Relaxed structures: R-3m Bi2Te2S(0001) on R-3m Sb2Te3(0001)

1 cell of Bi2Te2S(0001) on 1 of Sb2Te3(0001), with [2-1-10] along [1-210]; the film is strained by +0.5% and +0.5% in the plane and −1.1% along its normal. The learned potential PET-MAD placed the film on the substrate, for up to three pairs of terminations. DFT then relaxed up to 6 Å on each side of the interface, with the rest of the substrate held and the rest of the film rigid, and the same atoms of each slab alone.

The interface (6 Bi, 3 S, 6 Sb and 15 Te atoms), relaxed in r2SCAN+rVV10:
30
Lattice="4.2821 0 0 -2.141 3.7084 0 0 0 71.68" pbc="T T F"
Te 0.005 0 6.702
Sb 2.145 1.239 8.394
Te 0.002 2.474 10.366
Sb 0 0 12.333
Te 2.141 1.236 14.035
Te 0 2.472 17.064
Sb 0 0 18.765
Te 2.141 1.236 20.738
Sb 0 2.472 22.712
Te 0 0 24.413
Te 2.141 1.236 27.442
Sb 0 2.472 29.143
Te 4.277 0.001 31.119
Sb 2.133 1.234 33.085
Te -0.007 2.472 34.782
Te 2.138 3.692 37.831
Bi 2.134 1.218 39.592
S -0.009 2.453 41.319
Bi 2.126 3.686 43.036
Te 2.126 1.214 44.8
Te -0.015 2.451 47.923
Bi 2.126 3.687 49.687
S 2.126 1.215 51.403
Bi -0.015 2.45 53.119
Te 2.126 3.687 54.883
Te 2.126 1.215 58.006
Bi -0.015 2.451 59.77
S 2.126 3.693 61.483
Bi 2.124 1.222 63.217
Te -0.015 2.457 64.978

The strained slab of R-3m Bi2Te2S(0001) alone (6 Bi, 3 S and 6 Te atoms), relaxed in r2SCAN+rVV10:
15
Lattice="4.2821 0 0 -2.141 3.7084 0 0 0 40.32" pbc="T T F"
Te 2.133 3.69 6.587
Bi 2.132 1.22 8.346
S -0.01 2.452 10.079
Bi 2.126 3.686 11.792
Te 2.126 1.214 13.556
Te -0.015 2.451 16.678
Bi 2.126 3.687 18.443
S 2.126 1.215 20.159
Bi -0.015 2.45 21.875
Te 2.126 3.687 23.639
Te 2.126 1.215 26.761
Bi -0.015 2.451 28.526
S 2.126 3.693 30.239
Bi 2.124 1.222 31.972
Te -0.015 2.457 33.733
